Relaxed point defects in BaO (P63/mmc)

Each is one defect in a periodic cell, named by the atoms that it adds and removes. Nearby atoms may have rearranged, and its site needn't be the most stable one. Unless it was free, the lattice is the bulk crystal's, which may come from another functional.

One O vacancy (Ba24O23, charge +2), loosely relaxed in r2SCAN+rVV10:
47
Lattice="7.5298 0 -6.589 -3.7649 6.521 -6.589 3.7649 6.521 6.589" pbc="T T T"
O 3.766 6.52 -10.165
Ba 3.752 4.347 -8.221
Ba 1.899 7.626 -8.217
Ba 5.662 7.589 -8.223
O 3.771 6.522 -6.672
O 5.66 3.231 -6.601
O -0.024 6.529 -6.604
O 1.882 9.778 -6.587
O 5.671 9.804 -6.609
Ba 3.793 2.181 -4.995
Ba -0.013 8.665 -4.988
Ba 7.51 8.72 -4.991
Ba 1.915 5.417 -4.933
Ba 5.648 5.459 -4.929
Ba 3.752 8.681 -4.936
Ba 7.54 2.281 -4.836
Ba -1.785 5.383 -4.837
Ba 5.558 11.895 -4.837
O 3.772 0.003 -3.296
O 1.936 3.228 -3.292
O -1.878 3.261 -3.298
O 5.702 3.283 -3.294
O 0.005 6.459 -3.293
O 3.766 6.526 -3.296
O 7.537 6.58 -3.299
O 1.835 9.753 -3.303
O 5.598 9.811 -3.288
Ba 1.968 1.131 -1.754
Ba 9.322 7.666 -1.755
Ba 0.01 10.763 -1.757
Ba 3.797 4.371 -1.658
Ba 1.882 7.585 -1.657
Ba 5.626 7.614 -1.656
Ba 0.017 4.325 -1.595
Ba 7.533 4.379 -1.595
Ba 3.727 10.867 -1.597
O 1.868 3.236 0.008
O 0.003 6.521 0.001
O 7.568 6.517 0.014
O 1.875 9.808 0.016
O 5.648 9.783 -0.005
O 3.763 6.522 0.081
Ba 1.877 5.446 1.627
Ba 5.643 5.421 1.628
Ba 3.794 8.693 1.631
O 1.884 3.264 3.298
O 3.762 6.52 3.569

One O vacancy (Ba24O23, charge +1, atomic moments summing to 0.3 μB), loosely relaxed in r2SCAN+rVV10:
47
Lattice="7.5298 0 -6.589 -3.7649 6.521 -6.589 3.7649 6.521 6.589" pbc="T T T"
O 3.766 6.521 -9.991
O 0.007 6.518 -9.886
Ba 3.761 4.347 -8.225
Ba 1.888 7.621 -8.221
Ba 5.654 7.597 -8.223
O 1.884 3.264 -6.591
O 5.655 3.253 -6.593
O -0.005 6.519 -6.596
O 3.765 6.519 -6.624
O 1.887 9.783 -6.587
O 5.653 9.788 -6.598
Ba 3.786 2.174 -4.977
Ba -0.008 8.673 -4.977
Ba 7.517 8.714 -4.976
Ba 7.541 2.229 -4.872
Ba -1.834 5.403 -4.872
Ba 1.901 5.424 -4.934
Ba 5.653 5.451 -4.936
Ba 3.759 8.684 -4.935
Ba 5.604 11.928 -4.877
O 1.907 3.241 -3.293
O -1.877 3.259 -3.299
O 5.683 3.269 -3.299
O -0.004 6.49 -3.297
O 3.768 6.52 -3.293
O 7.542 6.55 -3.295
O -1.879 9.782 -3.294
O 1.854 9.772 -3.298
O 5.624 9.805 -3.295
Ba 1.942 1.112 -1.718
Ba 3.784 4.349 -1.656
Ba 1.879 7.598 -1.657
Ba 5.642 7.62 -1.655
Ba 9.362 7.646 -1.718
Ba 0.002 10.809 -1.718
Ba 0.009 4.331 -1.613
Ba 7.538 4.368 -1.616
Ba 3.739 10.867 -1.613
O 1.88 3.255 0.004
O 0.005 6.521 0
O 3.767 6.522 0.027
O 7.544 6.518 0.007
O 1.882 9.787 0.009
Ba 1.887 5.442 1.633
Ba 5.64 5.432 1.633
Ba 3.786 8.685 1.633
O 3.765 6.522 3.408

One Ba vacancy (Ba23O24, charge -2), loosely relaxed in r2SCAN+rVV10:
47
Lattice="7.5298 0 -6.589 -3.7649 6.521 -6.589 3.7649 6.521 6.589" pbc="T T T"
O 3.764 6.36 -9.803
Ba 1.915 7.639 -8.325
Ba 5.605 7.621 -8.332
Ba 3.71 4.32 -8.243
O 5.504 3.346 -6.682
O 0.005 6.536 -6.613
O 3.757 6.52 -6.576
O 1.891 9.793 -6.575
O 5.656 9.767 -6.576
Ba 5.684 5.36 -4.966
Ba -0.073 8.705 -4.962
Ba 3.767 8.692 -4.987
Ba 5.702 12.013 -4.964
Ba 3.846 2.181 -4.927
Ba 1.867 5.445 -4.947
Ba -1.931 5.495 -4.925
Ba 7.534 8.673 -4.947
O 3.763 0.012 -3.282
O 1.882 3.274 -3.316
O -0.006 6.506 -3.283
O 7.547 6.519 -3.281
O 3.754 6.56 -3.313
O 5.62 9.745 -3.312
O 1.932 9.775 -3.312
O 5.504 3.342 -3.211
O -1.732 9.867 -3.209
Ba 7.543 4.304 -1.742
Ba 1.885 7.61 -1.655
Ba 0.059 10.834 -1.65
Ba 3.769 10.868 -1.651
Ba 1.847 1.121 -1.563
Ba -0.012 4.302 -1.56
Ba 3.767 4.412 -1.649
Ba 5.646 7.606 -1.648
Ba 9.46 7.621 -1.562
O 2.027 3.341 -0.09
O 0.001 12.872 -0.096
O -0.012 6.522 -0.025
O 7.545 6.508 -0.024
O 3.776 6.563 0.008
O 1.919 9.748 0.009
O 5.609 9.77 0.008
Ba 5.672 5.447 1.641
Ba 1.854 5.359 1.662
Ba 3.773 8.693 1.686
O 3.777 6.516 3.27
O 1.879 9.773 3.27

One interstitial O atom (Ba24O25, charge -1, atomic moments summing to 0.9 μB), loosely relaxed in r2SCAN+rVV10:
49
Lattice="7.5298 0 -6.589 -3.7649 6.521 -6.589 3.7649 6.521 6.589" pbc="T T T"
O 3.611 6.424 -9.857
Ba 5.635 7.609 -8.512
Ba 3.714 4.314 -8.224
Ba 1.867 7.59 -8.238
O 5.549 3.273 -6.608
O 0.171 6.379 -6.648
O 3.799 6.541 -6.631
O 7.466 6.536 -6.617
O 5.621 9.737 -6.615
Ba 5.615 5.463 -4.995
O -1.887 7.61 -4.999
Ba 7.486 8.65 -4.992
Ba 3.778 8.671 -4.997
Ba 3.707 2.15 -4.888
Ba 7.357 2.27 -4.936
Ba -1.879 5.233 -4.94
Ba 1.916 5.401 -4.944
Ba 0.099 8.745 -4.938
Ba 5.592 11.923 -4.937
O 1.863 3.205 -3.27
O 5.575 3.298 -3.259
O 3.789 6.543 -3.313
O 7.476 6.522 -3.304
O 5.624 9.738 -3.315
O 9.371 9.686 -3.266
O 1.884 9.765 -3.292
O 9.38 3.467 -3.24
O 0.16 6.407 -3.25
Ba 3.743 4.378 -1.659
Ba 9.36 7.584 -1.656
Ba 3.763 10.818 -1.659
Ba -0.027 4.333 -1.645
Ba 7.487 4.365 -1.633
Ba 1.894 7.575 -1.633
Ba 5.634 7.604 -1.645
Ba -0.026 10.861 -1.641
Ba 1.876 1.088 -1.368
O 1.864 3.483 -0.054
O 5.633 3.273 0.001
O 11.131 6.434 -0.023
O 3.794 6.531 0.021
O 7.479 6.52 0.022
O 1.878 9.698 -0.033
O 5.626 9.734 0.016
Ba 1.868 5.481 1.65
Ba 5.637 5.457 1.704
Ba 3.773 8.645 1.706
O 3.799 6.535 3.34
O 7.479 6.519 3.325

One interstitial Ba atom (Ba25O24, charge +2), loosely relaxed in r2SCAN+rVV10:
49
Lattice="7.5298 0 -6.589 -3.7649 6.521 -6.589 3.7649 6.521 6.589" pbc="T T T"
O 3.885 6.554 -10.062
Ba 5.648 7.608 -8.298
Ba 3.721 4.359 -8.183
Ba 1.868 7.676 -8.131
O 0.091 6.592 -6.683
O 3.741 6.571 -6.637
O 5.702 9.78 -6.637
O 5.543 3.297 -6.536
O 1.97 9.854 -6.537
Ba -1.881 7.606 -5.64
Ba 3.66 2.225 -5.047
Ba 5.541 5.529 -4.956
Ba 7.507 8.553 -4.951
Ba 3.904 8.743 -4.952
Ba 1.842 5.479 -4.926
Ba 5.714 11.973 -4.931
Ba 7.008 2.449 -4.579
Ba -1.845 4.843 -4.578
Ba 0.498 9.011 -4.585
O -0.082 6.604 -3.468
O 3.879 0.093 -3.38
O 1.745 3.309 -3.381
O 7.504 6.414 -3.331
O 3.689 6.594 -3.331
O 5.754 9.817 -3.33
O 5.402 3.451 -3.152
O 9.37 9.472 -3.151
O 2.168 9.899 -3.154
Ba 1.885 1.088 -2.15
Ba 5.646 7.614 -1.729
Ba 3.654 4.389 -1.611
Ba 7.562 4.385 -1.589
Ba 9.429 7.49 -1.608
Ba 1.902 7.566 -1.592
Ba 3.853 10.94 -1.61
Ba -0.049 4.305 -1.54
Ba 0.063 10.851 -1.542
O 1.778 3.297 -0.097
O 0.023 12.934 -0.099
O -0.025 6.477 -0.049
O 3.803 6.521 -0.044
O 7.51 6.551 -0.043
O 5.635 9.754 -0.043
O 1.901 9.671 0.054
Ba 5.749 5.5 1.544
Ba 3.777 8.575 1.537
Ba 1.868 5.372 1.662
O 1.854 3.146 3.119
O 3.793 6.382 3.207

O in place of one Ba atom (Ba23O25, charge -2), loosely relaxed in r2SCAN+rVV10:
48
Lattice="7.5298 0 -6.589 -3.7649 6.521 -6.589 3.7649 6.521 6.589" pbc="T T T"
O 3.773 6.379 -9.805
O 0 6.54 -9.831
Ba 3.651 4.36 -8.304
Ba 5.626 7.593 -8.307
Ba 1.929 7.653 -8.294
O 5.302 3.426 -6.755
O 1.854 3.256 -6.557
O 0.042 6.514 -6.577
O 3.771 6.514 -6.563
O 5.69 9.747 -6.553
O 1.937 9.789 -6.538
O 6.491 2.773 -6.129
Ba 3.809 8.683 -4.961
Ba 5.734 12.028 -4.98
Ba 5.719 5.345 -4.907
Ba 1.914 5.427 -4.924
Ba -1.889 5.465 -4.893
Ba -0.031 8.682 -4.932
Ba 7.555 8.657 -4.926
Ba 3.864 2.163 -4.844
O 1.901 3.266 -3.275
O 7.552 6.492 -3.263
O 3.812 6.564 -3.288
O 1.962 9.746 -3.283
O 9.42 9.747 -3.261
O 5.631 9.771 -3.296
O 0.039 6.491 -3.249
O -1.718 9.83 -3.183
O 5.505 3.349 -3.15
Ba 7.571 4.279 -1.713
Ba 3.808 4.424 -1.61
Ba 1.927 7.587 -1.623
Ba 5.687 7.614 -1.609
Ba 0.087 10.782 -1.634
Ba 3.762 10.858 -1.619
Ba 1.86 1.108 -1.484
Ba 0.04 4.284 -1.535
Ba 9.502 7.573 -1.542
O 2.136 3.322 -0.063
O 0.076 12.766 -0.074
O 0.019 6.493 0.007
O 7.57 6.507 0.007
O 3.827 6.567 0.045
O 1.947 9.706 0.049
Ba 1.873 5.306 1.682
Ba 5.694 5.431 1.685
Ba 3.799 8.678 1.717
O 3.771 6.49 3.302

O in place of one Ba atom (Ba23O25, charge -4), loosely relaxed in r2SCAN+rVV10:
48
Lattice="7.5298 0 -6.589 -3.7649 6.521 -6.589 3.7649 6.521 6.589" pbc="T T T"
O 3.825 6.257 -9.872
Ba 1.838 7.616 -8.4
Ba 5.665 7.56 -8.391
Ba 3.739 4.251 -8.299
O 3.765 8.697 -7.649
O 5.563 3.24 -6.764
O -0.037 6.482 -6.683
O 3.846 6.105 -6.497
O 5.981 10.049 -6.505
Ba 3.772 8.696 -5.183
Ba 3.808 2.185 -5.023
Ba 5.741 5.279 -5.023
Ba 1.88 5.386 -5.041
Ba -1.907 5.463 -5.016
Ba -0.171 8.694 -5.028
Ba 7.58 8.709 -5.043
Ba 5.734 12.098 -5.024
O 1.844 3.236 -3.398
O 0.086 6.443 -3.422
O 3.76 6.59 -3.386
O 7.559 6.633 -3.424
O 5.602 9.742 -3.385
O 1.948 9.751 -3.387
O 5.385 3.34 -3.281
Ba 7.563 4.387 -1.814
Ba 1.885 7.621 -1.791
Ba 5.637 7.601 -1.794
Ba 3.777 10.862 -1.794
Ba -0.028 4.307 -1.654
Ba 3.698 4.428 -1.714
Ba 9.463 7.603 -1.654
Ba 0.107 10.887 -1.721
Ba 1.86 1.129 -1.649
O 1.915 3.348 -0.178
O 0.055 6.499 -0.092
O 3.737 6.611 -0.092
O 7.526 6.573 -0.093
O 5.591 9.712 -0.091
O 1.977 9.764 -0.093
O 5.245 3.412 0.091
Ba 5.617 5.464 1.548
Ba 1.877 5.392 1.571
Ba 3.769 8.696 1.569
O 7.42 6.493 3.17
O 3.771 6.57 3.189
O 1.925 9.758 3.189
O 2.085 3.442 3.305
O 3.822 6.441 6.41

O in place of one Ba atom (Ba23O25, charge -1, atomic moments summing to 0.9 μB), loosely relaxed in r2SCAN+rVV10:
48
Lattice="7.5298 0 -6.589 -3.7649 6.521 -6.589 3.7649 6.521 6.589" pbc="T T T"
O 3.764 6.368 -9.802
O -0.012 6.545 -9.833
Ba 3.656 4.354 -8.298
Ba 1.928 7.629 -8.275
Ba 5.631 7.588 -8.303
O 5.33 3.424 -6.739
O 0.046 6.517 -6.581
O 3.78 6.508 -6.559
O 1.935 9.783 -6.557
O 5.672 9.752 -6.569
O 6.505 2.789 -6.098
Ba 3.807 8.676 -4.957
Ba 5.724 12.026 -4.965
Ba 3.842 2.148 -4.865
Ba 1.917 5.419 -4.933
Ba 5.731 5.376 -4.914
Ba -1.884 5.472 -4.891
Ba -0.012 8.668 -4.917
Ba 7.557 8.672 -4.927
O -1.855 3.233 -3.25
O 1.907 3.251 -3.267
O 0.049 6.484 -3.251
O 3.821 6.538 -3.275
O 7.559 6.518 -3.254
O 1.951 9.737 -3.291
O 5.628 9.767 -3.3
O 5.496 3.362 -3.159
O -1.707 9.834 -3.197
Ba 7.58 4.302 -1.694
Ba 0.034 4.301 -1.562
Ba 3.81 4.398 -1.614
Ba 1.919 7.587 -1.622
Ba 5.682 7.604 -1.605
Ba 0.083 10.78 -1.635
Ba 3.762 10.863 -1.625
Ba 1.863 1.095 -1.506
Ba 9.506 7.577 -1.546
O 2.133 3.359 -0.066
O 0.077 12.76 -0.08
O 0.007 6.511 0.005
O 3.799 6.529 0.045
O 7.563 6.504 0.007
O 1.947 9.72 0.048
O 5.619 9.764 0.034
Ba 1.863 5.345 1.694
Ba 5.688 5.422 1.68
Ba 3.797 8.672 1.71
O 3.776 6.492 3.31

O in place of one Ba atom (Ba23O25, charge -3, atomic moments summing to 0.9 μB), relaxed in r2SCAN+rVV10:
48
Lattice="7.5298 0 -6.589 -3.7649 6.521 -6.589 3.7649 6.521 6.589" pbc="T T T"
O 3.779 6.288 -9.873
Ba 5.686 7.531 -8.451
Ba 1.928 7.657 -8.363
Ba 3.728 4.249 -8.31
O 3.894 8.801 -7.475
O 5.562 3.274 -6.769
O -0.005 6.501 -6.69
O 5.758 9.863 -6.644
O 3.789 6.138 -6.544
Ba 5.708 5.316 -5.068
Ba 3.845 2.197 -5.006
Ba 1.877 5.369 -5.027
Ba -1.912 5.467 -5.023
Ba -0.168 8.705 -5.048
Ba 3.712 8.671 -5.024
Ba 7.549 8.709 -5.031
Ba 5.713 12.047 -5.025
O 1.853 3.195 -3.409
O 0.105 6.464 -3.416
O 3.775 6.568 -3.367
O 7.604 6.675 -3.445
O 1.927 9.79 -3.356
O 5.584 9.754 -3.427
O 5.447 3.363 -3.267
Ba 7.523 4.446 -1.899
Ba 1.894 7.616 -1.753
Ba 5.65 7.612 -1.759
Ba 0.073 10.868 -1.763
Ba 1.87 1.108 -1.651
Ba -0.017 4.302 -1.663
Ba 3.693 4.41 -1.719
Ba 3.771 10.882 -1.745
Ba 9.482 7.617 -1.646
O 1.905 3.316 -0.193
O 0.028 12.878 -0.165
O 0.038 6.519 -0.106
O 3.76 6.595 -0.086
O 7.552 6.561 -0.103
O 5.568 9.703 -0.108
O 1.925 9.776 -0.081
O 5.268 3.422 0.077
Ba 1.89 5.38 1.543
Ba 5.65 5.467 1.551
Ba 3.757 8.683 1.58
O 3.796 6.535 3.195
O 7.559 6.539 3.198
O 1.909 9.772 3.18
O 2.048 3.424 3.282

Ba in place of one O atom (Ba25O23, charge +2, atomic moments summing to 1.1 μB), relaxed in r2SCAN+rVV10:
48
Lattice="7.5298 0 -6.589 -3.7649 6.521 -6.589 3.7649 6.521 6.589" pbc="T T T"
O 3.771 6.522 -10.307
Ba 3.723 4.356 -8.258
Ba 1.925 7.642 -8.256
Ba 5.66 7.564 -8.256
O 3.773 6.518 -6.731
O 5.606 3.273 -6.635
O 0.053 6.552 -6.642
O 5.655 9.724 -6.635
Ba 3.818 2.171 -5.054
Ba -0.013 8.643 -5.055
Ba 7.509 8.734 -5.051
Ba 1.947 5.446 -4.963
Ba 5.614 5.481 -4.962
Ba 3.746 8.633 -4.964
Ba 7.496 2.49 -4.725
Ba -1.583 5.315 -4.738
Ba 5.407 11.764 -4.74
O 1.931 3.332 -3.373
O 7.446 6.524 -3.372
O 1.925 9.707 -3.365
O 5.608 3.335 -3.255
O 3.772 6.521 -3.309
O 5.605 9.713 -3.256
O 0.09 6.513 -3.249
Ba 2.14 1.281 -1.891
Ba 9.119 7.728 -1.89
Ba 0.042 10.556 -1.888
Ba 3.788 4.404 -1.659
Ba 1.924 7.561 -1.66
Ba 5.595 7.605 -1.656
Ba 0.035 4.301 -1.568
Ba 7.553 4.389 -1.567
Ba 3.72 10.864 -1.572
Ba 0.012 0.002 -0.014
O 1.883 3.31 0.016
O 5.65 3.263 -0.015
O 0.005 6.518 -0.017
O 7.488 6.485 0.015
O 1.932 9.768 0.014
O 5.651 9.783 -0.015
O 3.771 6.518 0.106
Ba 5.619 5.406 1.642
Ba 1.88 5.481 1.632
Ba 3.811 8.675 1.636
O 1.891 3.261 3.278
O 7.541 6.518 3.279
O 1.887 9.784 3.277
O 3.774 6.523 3.686

Ba in place of one O atom (Ba25O23, charge +4), loosely relaxed in r2SCAN+rVV10:
48
Lattice="7.5298 0 -6.589 -3.7649 6.521 -6.589 3.7649 6.521 6.589" pbc="T T T"
O 3.499 6.517 -10.637
Ba 5.722 7.593 -8.266
Ba 1.861 7.666 -8.247
Ba 3.806 4.356 -8.088
O 3.759 6.575 -6.779
O 5.725 2.991 -6.73
O 0.015 6.569 -6.613
O 1.999 9.766 -6.628
O 5.953 10.256 -6.552
O 1.955 3.259 -6.532
Ba 7.557 8.814 -5.18
Ba 0.084 8.669 -5.068
Ba 5.628 5.422 -4.953
Ba 3.852 8.57 -4.996
Ba 3.84 2.132 -4.937
Ba 1.9 5.442 -4.889
Ba -1.762 5.491 -4.864
Ba 7.572 2.447 -4.801
Ba 5.21 11.556 -4.234
O -1.768 3.5 -3.438
O 7.375 6.333 -3.378
O 2.201 9.749 -3.419
O 1.936 3.276 -3.275
O 5.661 3.297 -3.311
O 3.778 6.497 -3.331
O 0.002 6.561 -3.278
O -1.788 9.704 -3.272
O 5.936 9.486 -3.137
Ba 8.943 7.965 -2.254
Ba 0.236 10.601 -2.063
Ba 1.924 1.215 -1.705
Ba 3.811 4.343 -1.675
Ba 7.622 4.339 -1.654
Ba 1.974 7.564 -1.679
Ba 0.056 4.349 -1.621
Ba 5.628 7.505 -1.622
Ba 3.77 10.845 -1.404
Ba 10.278 6.295 -0.046
O 7.782 6.437 0.045
O -0.003 6.589 -0.042
O 1.954 9.847 -0.043
O 1.94 3.317 0.051
O 3.757 6.532 0.137
Ba 5.696 5.408 1.512
Ba 1.869 5.46 1.606
Ba 3.866 8.723 1.649
O 7.287 6.59 3.359
O 3.53 6.556 3.944

Ba in place of one O atom (Ba25O23, charge -2), loosely relaxed in r2SCAN+rVV10:
48
Lattice="7.5298 0 -6.589 -3.7649 6.521 -6.589 3.7649 6.521 6.589" pbc="T T T"
O 3.768 6.515 -9.963
Ba 3.715 4.391 -8.308
Ba 5.642 7.537 -8.299
Ba 1.957 7.629 -8.304
O 5.561 3.416 -6.629
O 0.169 6.533 -6.623
O 3.772 6.526 -6.643
O 5.564 9.634 -6.624
Ba -0.009 8.654 -5.051
Ba 3.824 2.177 -5.049
Ba 1.955 5.413 -4.97
Ba 5.63 5.498 -4.978
Ba 3.721 8.631 -4.959
Ba 7.508 8.732 -5.038
Ba 7.527 2.435 -4.845
Ba -1.639 5.326 -4.832
Ba 5.423 11.801 -4.83
O 1.982 3.304 -3.347
O 5.656 3.342 -3.288
O 0.09 6.467 -3.278
O 3.77 6.52 -3.309
O 7.449 6.573 -3.343
O 1.887 9.697 -3.335
O 5.558 9.739 -3.276
Ba 2.12 1.241 -1.794
Ba 9.18 7.716 -1.79
Ba 0.011 10.602 -1.782
Ba 3.821 4.404 -1.664
Ba 5.585 7.632 -1.651
Ba 0.031 4.308 -1.584
Ba 7.548 4.386 -1.57
Ba 1.907 7.543 -1.643
Ba 3.716 10.865 -1.573
O 5.653 3.259 -0.015
O 1.977 3.408 0.003
O 0.005 6.519 -0.015
O 3.768 6.513 0.02
O 7.371 6.508 0.001
O 1.977 9.625 0.007
O 5.652 9.782 -0.016
Ba 5.583 5.413 1.682
Ba 1.901 5.503 1.679
Ba 3.824 8.649 1.684
O 1.886 3.259 3.277
O 3.773 6.527 3.345
O 7.536 6.52 3.277
O 1.887 9.781 3.277
Ba 3.765 6.522 6.574

Ba in place of one O atom (Ba25O23, charge +3, atomic moments summing to 0.5 μB), relaxed in r2SCAN+rVV10:
48
Lattice="7.5298 0 -6.589 -3.7649 6.521 -6.589 3.7649 6.521 6.589" pbc="T T T"
O 3.821 6.838 -10.419
Ba 5.687 7.569 -8.294
Ba 3.748 4.285 -8.226
Ba 1.925 7.583 -8.18
O -0.087 6.528 -6.692
O 3.794 6.489 -6.742
O 5.743 2.937 -6.609
O 5.653 9.672 -6.615
O 1.87 9.763 -6.549
Ba 3.845 2.097 -5.098
Ba 7.487 8.657 -5.123
Ba 1.875 5.425 -4.959
Ba 5.514 5.423 -5.004
Ba -0.04 8.639 -4.973
Ba -1.748 5.312 -4.898
Ba 3.76 8.638 -4.922
Ba 5.664 11.772 -4.834
Ba 7.47 2.801 -4.256
O 1.857 3.399 -3.352
O 7.369 6.267 -3.446
O 3.927 12.908 -3.397
O 0.014 6.506 -3.32
O 3.74 6.515 -3.308
O 5.713 9.69 -3.267
O 1.924 9.75 -3.306
O 9.326 9.81 -3.329
O 5.323 3.256 -3.157
Ba 2.361 1.239 -2.094
Ba 8.994 7.601 -2.137
Ba -0.033 4.284 -1.681
Ba 5.569 7.539 -1.666
Ba 1.873 7.567 -1.706
Ba 0.105 10.746 -1.692
Ba 3.704 4.397 -1.632
Ba 3.777 10.807 -1.619
Ba 7.546 4.37 -1.409
Ba 0.034 1.031 -0.054
O -0.023 6.417 -0.048
O 7.646 6.448 -0.047
O 1.979 9.653 0.015
O 5.702 9.72 -0.03
O 1.703 3.055 0.066
O 3.819 6.502 0.149
Ba 1.875 5.408 1.495
Ba 3.812 8.686 1.626
Ba 5.677 5.347 1.654
O 2.07 3.434 3.366
O 3.834 6.718 3.967

Ba in place of one O atom (Ba25O23, charge +1, atomic moments summing to 0.5 μB), loosely relaxed in r2SCAN+rVV10:
48
Lattice="7.5298 0 -6.589 -3.7649 6.521 -6.589 3.7649 6.521 6.589" pbc="T T T"
O 3.771 6.577 -10.25
Ba 3.72 4.386 -8.29
Ba 1.94 7.64 -8.291
Ba 5.653 7.55 -8.291
O 3.776 6.523 -6.719
O 5.555 3.332 -6.636
O 0.147 6.538 -6.632
O 5.605 9.686 -6.64
Ba 7.506 8.737 -5.054
Ba 3.815 2.175 -5.042
Ba 1.957 5.427 -4.97
Ba 5.62 5.494 -4.969
Ba -0.006 8.639 -5.049
Ba 3.738 8.636 -4.969
Ba 7.503 2.495 -4.78
Ba -1.584 5.297 -4.788
Ba 5.399 11.764 -4.796
O 1.941 3.315 -3.356
O 7.458 6.552 -3.369
O 1.905 9.689 -3.352
O 5.628 3.353 -3.266
O 0.084 6.489 -3.252
O 3.768 6.52 -3.312
O 5.601 9.726 -3.264
Ba 2.142 1.277 -1.827
Ba 9.129 7.737 -1.833
Ba 0.032 10.55 -1.839
Ba 1.922 7.548 -1.653
Ba 5.578 7.609 -1.652
Ba 0.031 4.301 -1.569
Ba 3.801 4.409 -1.649
Ba 7.545 4.402 -1.57
Ba 3.727 10.864 -1.583
Ba -0.003 0.013 -0.019
O 5.652 3.259 -0.017
O 1.932 3.35 0.02
O 0.007 6.519 -0.016
O 7.394 6.503 0.008
O 1.982 9.706 0.014
O 5.656 9.78 -0.019
O 3.764 6.518 0.1
Ba 5.604 5.397 1.669
Ba 1.888 5.488 1.667
Ba 3.825 8.66 1.664
O 1.887 3.26 3.278
O 7.536 6.52 3.278
O 1.887 9.778 3.278
O 3.774 6.469 3.624
